Relaxed structures from a DFT study of CH3CH(CH3)N adsorbed on Ni/Si-terminated NiSi(111)

They can include metastable forms and reference structures, such as a clean host or a free molecule. Learned potentials proposed many of the starting structures, and made any amorphous part.

A slab (C3H7NNi42Si48), relaxed in rev-vdW-DF2 with the first 51 atoms held:
101
Lattice="12.2077 0 0 -3.6401 9.4845 0 0 0 25" pbc="T T F"
Si 10.925 0.632 6
Si 5.643 3.794 6
Si 0.36 6.955 6
Ni 10.224 2.833 6.214
Ni 4.942 5.995 6.214
Ni -0.341 9.156 6.214
Si 5.426 0.475 6.349
Si 0.144 3.637 6.349
Si 7.069 6.798 6.349
Si 1.746 1.488 6.425
Si 8.671 4.65 6.425
Si 3.389 7.811 6.425
Ni 3.874 2.291 6.56
Ni -1.409 5.453 6.56
Ni 5.516 8.614 6.56
Si 8.455 1.331 6.774
Si 3.172 4.492 6.774
Si -2.11 7.654 6.774
Ni 6.365 2.25 7.511
Ni 1.083 5.412 7.511
Ni 8.008 8.573 7.511
Ni -0.119 1.743 7.78
Ni 6.806 4.905 7.78
Ni 1.523 8.066 7.78
Si 9.998 2.662 8.517
Si 4.716 5.824 8.517
Si -0.567 8.985 8.517
Ni 2.372 1.702 8.731
Ni 9.297 4.863 8.731
Ni 4.015 8.025 8.731
Si 6.102 0.357 8.942
Si 4.499 2.505 8.866
Si 0.82 3.518 8.942
Si -0.783 5.667 8.866
Si 7.745 6.68 8.942
Si 6.142 8.828 8.866
Ni 8.229 1.16 9.077
Ni 2.947 4.321 9.077
Ni -2.336 7.483 9.077
Si 0.603 0.2 9.291
Si 7.528 3.361 9.291
Si 2.246 6.522 9.291
Ni 10.721 1.119 10.028
Ni 5.438 4.28 10.028
Ni 0.156 7.441 10.028
Ni 4.236 0.612 10.296
Ni -1.046 3.773 10.296
Ni 5.879 6.934 10.296
Si 2.147 1.531 11.033
Si 9.072 4.692 11.033
Si 3.789 7.854 11.033
Ni 6.723 0.549 11.222
Ni 1.441 3.72 11.229
Ni 8.381 6.887 11.204
Si 8.856 1.338 11.416
Si 3.571 4.5 11.42
Si -1.697 7.676 11.407
Si 5.17 2.358 11.504
Si -0.106 5.529 11.469
Si 6.816 8.688 11.498
Ni 0.381 0.002 11.567
Ni 7.308 3.168 11.58
Ni 2.035 6.33 11.589
Si -0.318 2.222 11.795
Si 6.638 5.396 11.765
Si 1.312 8.557 11.79
Ni 9.761 3.133 12.547
Ni 4.484 6.286 12.532
Ni -0.809 9.467 12.555
Ni -1.997 5.787 12.83
Ni 3.293 2.638 12.881
Ni 4.912 8.933 12.866
Si 6.531 0.308 13.628
Si 1.241 3.399 13.623
Si 8.219 6.649 13.611
Ni 0.438 5.719 13.671
Ni 7.357 8.859 13.726
Ni 5.708 2.543 13.754
Si 0.92 0.095 13.935
Ni 6.509 5.026 13.945
Si 9.478 1.236 14.026
Ni -0.539 1.875 13.985
Si 7.856 3.157 13.962
Si 4.318 4.424 14.032
Si 2.598 6.5 13.991
Si -1.091 7.569 14.032
Ni 1.11 8.23 13.988
Si -1.067 4.104 14.209
Si 5.855 7.217 14.208
Si 4.168 0.941 14.261
N 3.317 5.376 15.149
H 1.893 4.215 16.191
C 2.743 4.895 16.423
H 4.154 3.237 16.617
H 1.431 6.618 16.692
C 3.792 4.101 17.197
C 2.212 6.069 17.239
H 4.658 4.737 17.437
H 3.03 6.771 17.47
H 3.362 3.72 18.135
H 1.78 5.71 18.183

A slab (C3H7NNi42Si48), relaxed in rev-vdW-DF2 with the first 51 atoms held:
101
Lattice="12.2077 0 0 -3.6401 9.4845 0 0 0 25" pbc="T T F"
Si 10.925 0.632 6
Si 5.643 3.794 6
Si 0.36 6.955 6
Ni 10.224 2.833 6.214
Ni 4.942 5.995 6.214
Ni -0.341 9.156 6.214
Si 5.426 0.475 6.349
Si 0.144 3.637 6.349
Si 7.069 6.798 6.349
Si 1.746 1.488 6.425
Si 8.671 4.65 6.425
Si 3.389 7.811 6.425
Ni 3.874 2.291 6.56
Ni -1.409 5.453 6.56
Ni 5.516 8.614 6.56
Si 8.455 1.331 6.774
Si 3.172 4.492 6.774
Si -2.11 7.654 6.774
Ni 6.365 2.25 7.511
Ni 1.083 5.412 7.511
Ni 8.008 8.573 7.511
Ni -0.119 1.743 7.78
Ni 6.806 4.905 7.78
Ni 1.523 8.066 7.78
Si 9.998 2.662 8.517
Si 4.716 5.824 8.517
Si -0.567 8.985 8.517
Ni 2.372 1.702 8.731
Ni 9.297 4.863 8.731
Ni 4.015 8.025 8.731
Si 6.102 0.357 8.942
Si 4.499 2.505 8.866
Si 0.82 3.518 8.942
Si -0.783 5.667 8.866
Si 7.745 6.68 8.942
Si 6.142 8.828 8.866
Ni 8.229 1.16 9.077
Ni 2.947 4.321 9.077
Ni -2.336 7.483 9.077
Si 0.603 0.2 9.291
Si 7.528 3.361 9.291
Si 2.246 6.522 9.291
Ni 10.721 1.119 10.028
Ni 5.438 4.28 10.028
Ni 0.156 7.441 10.028
Ni 4.236 0.612 10.296
Ni -1.046 3.773 10.296
Ni 5.879 6.934 10.296
Si 2.147 1.531 11.033
Si 9.072 4.692 11.033
Si 3.789 7.854 11.033
Ni 6.724 0.559 11.229
Ni 1.456 3.725 11.204
Ni 8.366 6.872 11.221
Si 8.854 1.339 11.42
Si 3.585 4.514 11.407
Si -1.709 7.661 11.416
Si 5.176 2.368 11.468
Si -0.11 5.527 11.498
Si 6.813 8.681 11.503
Ni 0.383 0.007 11.58
Ni 7.317 3.168 11.589
Ni 2.024 6.325 11.566
Si -0.287 2.234 11.765
Si 6.595 5.395 11.79
Si 1.325 8.545 11.795
Ni 9.766 3.125 12.534
Ni -0.804 9.456 12.547
Ni 4.474 6.306 12.555
Ni 3.285 2.625 12.83
Ni -2.013 5.772 12.866
Ni 4.936 8.96 12.88
Si 6.523 0.236 13.623
Si 1.294 3.488 13.61
Si 8.174 6.631 13.628
Ni 5.72 2.556 13.671
Ni 0.432 5.697 13.725
Ni 7.351 8.866 13.753
Ni -0.416 1.864 13.945
Si 2.563 6.418 13.934
Si 9.602 1.261 14.029
Si 7.88 3.333 13.995
Si 4.192 4.407 14.031
Ni 6.394 5.067 13.987
Si -1.088 7.559 14.026
Ni 1.103 8.197 13.985
Si -2.709 9.48 13.962
Si 4.215 0.941 14.209
Si -1.071 4.056 14.208
Si 5.811 7.263 14.261
N 8.597 2.205 15.15
H 7.213 0.974 16.162
C 8.02 1.7 16.412
H 9.516 0.122 16.639
H 6.604 3.342 16.653
C 9.092 0.962 17.212
C 7.406 2.841 17.215
H 9.915 1.645 17.474
H 8.175 3.591 17.46
H 8.661 0.554 18.137
H 6.979 2.457 18.153

A slab (C3H7NNi42Si48), relaxed in rev-vdW-DF2 with the first 51 atoms held:
101
Lattice="12.2077 0 0 -3.6401 9.4845 0 0 0 25" pbc="T T F"
Si 10.925 0.632 6
Si 5.643 3.794 6
Si 0.36 6.955 6
Ni 10.224 2.833 6.214
Ni 4.942 5.995 6.214
Ni -0.341 9.156 6.214
Si 5.426 0.475 6.349
Si 0.144 3.637 6.349
Si 7.069 6.798 6.349
Si 1.746 1.488 6.425
Si 8.671 4.65 6.425
Si 3.389 7.811 6.425
Ni 3.874 2.291 6.56
Ni -1.409 5.453 6.56
Ni 5.516 8.614 6.56
Si 8.455 1.331 6.774
Si 3.172 4.492 6.774
Si -2.11 7.654 6.774
Ni 6.365 2.25 7.511
Ni 1.083 5.412 7.511
Ni 8.008 8.573 7.511
Ni -0.119 1.743 7.78
Ni 6.806 4.905 7.78
Ni 1.523 8.066 7.78
Si 9.998 2.662 8.517
Si 4.716 5.824 8.517
Si -0.567 8.985 8.517
Ni 2.372 1.702 8.731
Ni 9.297 4.863 8.731
Ni 4.015 8.025 8.731
Si 6.102 0.357 8.942
Si 4.499 2.505 8.866
Si 0.82 3.518 8.942
Si -0.783 5.667 8.866
Si 7.745 6.68 8.942
Si 6.142 8.828 8.866
Ni 8.229 1.16 9.077
Ni 2.947 4.321 9.077
Ni -2.336 7.483 9.077
Si 0.603 0.2 9.291
Si 7.528 3.361 9.291
Si 2.246 6.522 9.291
Ni 10.721 1.119 10.028
Ni 5.438 4.28 10.028
Ni 0.156 7.441 10.028
Ni 4.236 0.612 10.296
Ni -1.046 3.773 10.296
Ni 5.879 6.934 10.296
Si 2.147 1.531 11.033
Si 9.072 4.692 11.033
Si 3.789 7.854 11.033
Ni 6.723 0.549 11.221
Ni 1.441 3.72 11.229
Ni 8.381 6.887 11.204
Si 8.856 1.338 11.416
Si 3.571 4.5 11.42
Si -1.697 7.676 11.407
Si 5.17 2.358 11.504
Si -0.106 5.529 11.469
Si 6.815 8.688 11.498
Ni 0.382 0.002 11.566
Ni 7.307 3.168 11.58
Ni 2.035 6.33 11.589
Si -0.318 2.222 11.795
Si 6.638 5.396 11.765
Si 1.313 8.557 11.79
Ni 9.761 3.133 12.547
Ni 4.484 6.286 12.533
Ni -0.808 9.467 12.555
Ni -1.998 5.787 12.83
Ni 3.293 2.638 12.88
Ni 4.912 8.933 12.866
Si 6.531 0.308 13.628
Si 1.241 3.398 13.623
Si 8.219 6.649 13.61
Ni 0.437 5.719 13.671
Ni 7.358 8.859 13.725
Ni 5.709 2.543 13.754
Si 0.921 0.095 13.935
Ni 6.509 5.026 13.945
Si 9.478 1.236 14.026
Ni -0.539 1.875 13.985
Si 7.856 3.157 13.962
Si 4.319 4.423 14.031
Si 2.597 6.497 13.993
Si -1.091 7.569 14.032
Ni 1.111 8.23 13.988
Si -1.067 4.103 14.209
Si 5.855 7.217 14.208
Si 4.168 0.941 14.261
N 3.316 5.372 15.15
H 1.907 4.178 16.174
C 2.738 4.879 16.417
H 4.188 3.256 16.625
H 1.379 6.566 16.673
C 3.795 4.107 17.204
C 2.168 6.037 17.228
H 4.641 4.764 17.459
H 2.964 6.76 17.47
H 3.361 3.711 18.133
H 1.735 5.665 18.168

A slab (C3H7NNi42Si48), relaxed in rev-vdW-DF2 with the first 51 atoms held:
101
Lattice="12.2077 0 0 -3.6401 9.4845 0 0 0 25" pbc="T T F"
Si 10.925 0.632 6
Si 5.643 3.794 6
Si 0.36 6.955 6
Ni 10.224 2.833 6.214
Ni 4.942 5.995 6.214
Ni -0.341 9.156 6.214
Si 5.426 0.475 6.349
Si 0.144 3.637 6.349
Si 7.069 6.798 6.349
Si 1.746 1.488 6.425
Si 8.671 4.65 6.425
Si 3.389 7.811 6.425
Ni 3.874 2.291 6.56
Ni -1.409 5.453 6.56
Ni 5.516 8.614 6.56
Si 8.455 1.331 6.774
Si 3.172 4.492 6.774
Si -2.11 7.654 6.774
Ni 6.365 2.25 7.511
Ni 1.083 5.412 7.511
Ni 8.008 8.573 7.511
Ni -0.119 1.743 7.78
Ni 6.806 4.905 7.78
Ni 1.523 8.066 7.78
Si 9.998 2.662 8.517
Si 4.716 5.824 8.517
Si -0.567 8.985 8.517
Ni 2.372 1.702 8.731
Ni 9.297 4.863 8.731
Ni 4.015 8.025 8.731
Si 6.102 0.357 8.942
Si 4.499 2.505 8.866
Si 0.82 3.518 8.942
Si -0.783 5.667 8.866
Si 7.745 6.68 8.942
Si 6.142 8.828 8.866
Ni 8.229 1.16 9.077
Ni 2.947 4.321 9.077
Ni -2.336 7.483 9.077
Si 0.603 0.2 9.291
Si 7.528 3.361 9.291
Si 2.246 6.522 9.291
Ni 10.721 1.119 10.028
Ni 5.438 4.28 10.028
Ni 0.156 7.441 10.028
Ni 4.236 0.612 10.296
Ni -1.046 3.773 10.296
Ni 5.879 6.934 10.296
Si 2.147 1.531 11.033
Si 9.072 4.692 11.033
Si 3.789 7.854 11.033
Ni 6.742 0.548 11.219
Ni 8.358 6.885 11.213
Ni 1.432 3.739 11.285
Si 8.876 1.36 11.421
Si 3.575 4.512 11.409
Si -0.147 5.542 11.44
Si -1.717 7.678 11.402
Si 5.21 2.358 11.459
Si 6.809 8.697 11.504
Ni 0.378 0.013 11.58
Ni 7.319 3.174 11.58
Ni 2.014 6.322 11.576
Si -0.326 2.22 11.803
Si 6.609 5.396 11.797
Si 1.326 8.555 11.804
Ni -0.799 9.456 12.527
Ni 9.784 3.166 12.564
Ni 4.444 6.3 12.605
Ni 3.313 2.565 12.761
Ni -2.057 5.821 12.831
Ni 4.924 8.983 12.866
Si 6.536 0.314 13.635
Ni 0.346 5.844 13.606
Si 8.155 6.661 13.622
Ni 5.726 2.535 13.723
Si 1.401 3.604 13.718
Ni 7.342 8.896 13.745
Si 0.917 0.077 13.946
Si 7.856 3.249 13.946
Si 2.52 6.478 13.916
Ni -0.454 1.946 14.027
Si 4.276 4.312 13.951
Ni 6.412 5.067 13.999
Ni 1.084 8.252 14.015
Si 9.521 1.298 14.055
Si -1.141 7.626 14.055
Si 4.163 0.954 14.239
Si -1.035 4.153 14.188
Si 5.803 7.277 14.256
N 2.728 4.809 14.83
C 2.518 4.773 16.317
H 2.035 2.641 16.372
H 1.466 5.082 16.468
H 3.274 6.796 16.647
H 3.744 3.022 16.729
C 2.705 3.362 16.865
H 4.49 5.51 16.879
C 3.43 5.772 17.023
H 2.481 3.352 17.942
H 3.217 5.77 18.102

A slab (C3H7NNi42Si48), relaxed in rev-vdW-DF2 with the first 51 atoms held:
101
Lattice="12.2077 0 0 -3.6401 9.4845 0 0 0 25" pbc="T T F"
Si 10.925 0.632 6
Si 5.643 3.794 6
Si 0.36 6.955 6
Ni 10.224 2.833 6.214
Ni 4.942 5.995 6.214
Ni -0.341 9.156 6.214
Si 5.426 0.475 6.349
Si 0.144 3.637 6.349
Si 7.069 6.798 6.349
Si 1.746 1.488 6.425
Si 8.671 4.65 6.425
Si 3.389 7.811 6.425
Ni 3.874 2.291 6.56
Ni -1.409 5.453 6.56
Ni 5.516 8.614 6.56
Si 8.455 1.331 6.774
Si 3.172 4.492 6.774
Si -2.11 7.654 6.774
Ni 6.365 2.25 7.511
Ni 1.083 5.412 7.511
Ni 8.008 8.573 7.511
Ni -0.119 1.743 7.78
Ni 6.806 4.905 7.78
Ni 1.523 8.066 7.78
Si 9.998 2.662 8.517
Si 4.716 5.824 8.517
Si -0.567 8.985 8.517
Ni 2.372 1.702 8.731
Ni 9.297 4.863 8.731
Ni 4.015 8.025 8.731
Si 6.102 0.357 8.942
Si 4.499 2.505 8.866
Si 0.82 3.518 8.942
Si -0.783 5.667 8.866
Si 7.745 6.68 8.942
Si 6.142 8.828 8.866
Ni 8.229 1.16 9.077
Ni 2.947 4.321 9.077
Ni -2.336 7.483 9.077
Si 0.603 0.2 9.291
Si 7.528 3.361 9.291
Si 2.246 6.522 9.291
Ni 10.721 1.119 10.028
Ni 5.438 4.28 10.028
Ni 0.156 7.441 10.028
Ni 4.236 0.612 10.296
Ni -1.046 3.773 10.296
Ni 5.879 6.934 10.296
Si 2.147 1.531 11.033
Si 9.072 4.692 11.033
Si 3.789 7.854 11.033
Ni 6.723 0.559 11.229
Ni 1.456 3.725 11.204
Ni 8.366 6.872 11.221
Si 8.854 1.339 11.42
Si 3.585 4.515 11.407
Si -1.709 7.661 11.416
Si 5.176 2.368 11.468
Si -0.11 5.527 11.498
Si 6.813 8.681 11.504
Ni 0.382 0.007 11.58
Ni 7.317 3.169 11.589
Ni 2.024 6.325 11.566
Si -0.287 2.235 11.765
Si 6.595 5.395 11.79
Si 1.325 8.545 11.795
Ni 9.766 3.125 12.534
Ni -0.804 9.456 12.547
Ni 4.474 6.306 12.555
Ni 3.285 2.625 12.83
Ni -2.013 5.772 12.866
Ni 4.936 8.96 12.88
Si 6.523 0.236 13.622
Si 1.294 3.488 13.61
Si 8.173 6.631 13.628
Ni 5.719 2.557 13.671
Ni 0.432 5.698 13.726
Ni 7.351 8.867 13.754
Ni -0.417 1.865 13.945
Si 2.563 6.418 13.934
Si 9.601 1.261 14.03
Si 7.879 3.334 13.995
Si 4.191 4.408 14.031
Ni 6.394 5.068 13.987
Si -1.088 7.559 14.026
Ni 1.102 8.198 13.985
Si -2.71 9.48 13.962
Si 4.215 0.942 14.209
Si -1.071 4.056 14.208
Si 5.811 7.264 14.262
N 8.595 2.205 15.15
H 7.214 0.966 16.159
C 8.015 1.697 16.411
H 9.521 0.13 16.645
H 6.587 3.331 16.644
C 9.089 0.968 17.215
C 7.391 2.836 17.21
H 9.907 1.657 17.478
H 8.154 3.591 17.457
H 8.658 0.559 18.14
H 6.962 2.45 18.146
